Relaxed structures: Ni(111) on KCl(001) (rock salt structure)

The metal film is strained to fit the substrate, and the learned potential PET-MAD placed it. DFT then relaxed the substrate's upper half and the film's two nearest planes, with the rest of the film rigid.

The interface (12 Cl, 12 K and 60 Ni atoms), relaxed in r2SCAN+rVV10:
84
Lattice="8.8178 0 0 0 8.8178 0 0 0 26.267" pbc="T T F"
Cl 0 0 5.5
Cl 4.409 0 5.5
K 2.206 2.204 5.518
K 6.615 2.204 5.518
Cl 0 4.409 5.5
Cl 4.409 4.409 5.5
K 2.206 6.613 5.518
K 6.615 6.613 5.518
K 0 0 8.635
K 4.409 0 8.635
Cl 2.205 2.204 8.635
Cl 6.613 2.204 8.635
K 0 4.409 8.635
K 4.409 4.409 8.635
Cl 2.205 6.613 8.635
Cl 6.613 6.613 8.635
K 2.278 2.223 11.75
K 6.576 2.174 11.748
Cl 4.434 4.416 11.675
Cl 4.424 8.797 11.673
K 2.269 6.592 11.757
K 6.591 6.613 11.764
Cl 8.761 4.376 12.123
Cl 0.112 0.006 12.156
Ni 0.685 0.12 14.623
Ni 8.355 4.238 14.611
Ni 3.058 0.712 14.807
Ni 5.403 1.305 14.831
Ni 7.752 1.892 14.838
Ni 1.304 2.472 14.843
Ni 3.649 3.063 14.819
Ni 5.987 3.659 14.818
Ni 1.89 4.828 14.828
Ni 4.233 5.411 14.775
Ni 0.121 6.586 14.831
Ni 2.47 7.175 14.847
Ni 4.81 7.77 14.783
Ni 7.153 8.36 14.822
Ni 6.577 6.011 14.852
Ni 4.401 0.298 16.798
Ni 6.759 0.89 16.802
Ni 0.295 1.462 16.774
Ni 2.638 2.06 16.792
Ni 4.993 2.653 16.8
Ni 7.353 3.249 16.756
Ni 0.862 3.83 16.773
Ni 3.226 4.415 16.792
Ni 5.579 5.005 16.799
Ni 7.94 5.576 16.77
Ni 1.462 6.177 16.805
Ni 3.819 6.762 16.781
Ni 6.165 7.359 16.788
Ni 8.523 7.943 16.774
Ni 2.032 8.538 16.758
Ni 8.106 0.476 18.779
Ni 1.64 1.064 18.779
Ni 3.991 1.651 18.779
Ni 6.343 2.239 18.779
Ni 8.694 2.827 18.779
Ni 2.228 3.415 18.779
Ni 4.579 4.003 18.779
Ni 6.931 4.591 18.779
Ni 0.464 5.179 18.779
Ni 2.816 5.766 18.779
Ni 5.167 6.354 18.779
Ni 7.518 6.942 18.779
Ni 1.052 7.53 18.779
Ni 3.403 8.118 18.779
Ni 5.755 8.706 18.779
Ni 0.66 0.084 20.78
Ni 3.012 0.672 20.78
Ni 5.363 1.26 20.78
Ni 7.714 1.847 20.78
Ni 1.248 2.435 20.78
Ni 3.599 3.023 20.78
Ni 5.951 3.611 20.78
Ni 8.302 4.199 20.78
Ni 1.836 4.787 20.78
Ni 4.187 5.375 20.78
Ni 6.539 5.962 20.78
Ni 0.072 6.55 20.78
Ni 2.424 7.138 20.78
Ni 4.775 7.726 20.78
Ni 7.127 8.314 20.78

The substrate's slab alone (12 Cl and 12 K atoms), relaxed in r2SCAN+rVV10:
24
Lattice="8.8178 0 0 0 8.8178 0 0 0 26.267" pbc="T T F"
Cl 0 0 5.5
Cl 4.409 0 5.5
K 2.206 2.204 5.518
K 6.615 2.204 5.518
Cl 0 4.409 5.5
Cl 4.409 4.409 5.5
K 2.206 6.613 5.518
K 6.615 6.613 5.518
K 0 0 8.635
K 4.409 0 8.635
Cl 2.205 2.204 8.635
Cl 6.613 2.204 8.635
K 0 4.409 8.635
K 4.409 4.409 8.635
Cl 2.205 6.613 8.635
Cl 6.613 6.613 8.635
K 2.204 2.204 11.749
K 6.613 2.204 11.749
K 2.204 6.613 11.749
K 6.613 6.613 11.749
Cl 0 0 11.773
Cl 4.409 0 11.773
Cl 0 4.409 11.773
Cl 4.409 4.409 11.773

The strained film alone (60 Ni atoms), relaxed in r2SCAN+rVV10:
60
Lattice="8.8178 0 0 0 8.8178 0 0 0 26.267" pbc="T T F"
Ni 0.889 0.207 14.068
Ni 3.24 0.795 14.068
Ni 5.592 1.383 14.068
Ni 7.943 1.971 14.068
Ni 1.477 2.559 14.068
Ni 3.828 3.147 14.068
Ni 6.18 3.735 14.068
Ni 8.531 4.322 14.068
Ni 2.065 4.91 14.068
Ni 4.416 5.498 14.068
Ni 6.768 6.086 14.068
Ni 0.301 6.674 14.068
Ni 2.652 7.262 14.068
Ni 5.004 7.85 14.068
Ni 7.355 8.438 14.068
Ni 4.59 0.382 16.053
Ni 6.942 0.97 16.053
Ni 0.475 1.558 16.053
Ni 2.827 2.146 16.053
Ni 5.178 2.734 16.053
Ni 7.529 3.321 16.053
Ni 1.063 3.909 16.053
Ni 3.414 4.497 16.053
Ni 5.766 5.085 16.053
Ni 8.117 5.673 16.053
Ni 1.651 6.261 16.053
Ni 4.002 6.849 16.053
Ni 6.354 7.436 16.053
Ni 8.705 8.024 16.053
Ni 2.239 8.612 16.053
Ni 8.289 0.554 18.048
Ni 1.822 1.142 18.048
Ni 4.173 1.73 18.048
Ni 6.525 2.318 18.048
Ni 0.059 2.905 18.048
Ni 2.41 3.493 18.048
Ni 4.761 4.081 18.048
Ni 7.113 4.669 18.048
Ni 0.646 5.257 18.048
Ni 2.998 5.845 18.048
Ni 5.349 6.433 18.048
Ni 7.701 7.02 18.048
Ni 1.234 7.608 18.048
Ni 3.586 8.196 18.048
Ni 5.937 8.784 18.048
Ni 0.842 0.162 20.049
Ni 3.194 0.75 20.049
Ni 5.545 1.338 20.049
Ni 7.897 1.926 20.049
Ni 1.43 2.514 20.049
Ni 3.782 3.101 20.049
Ni 6.133 3.689 20.049
Ni 8.485 4.277 20.049
Ni 2.018 4.865 20.049
Ni 4.369 5.453 20.049
Ni 6.721 6.041 20.049
Ni 0.254 6.629 20.049
Ni 2.606 7.216 20.049
Ni 4.957 7.804 20.049
Ni 7.309 8.392 20.049
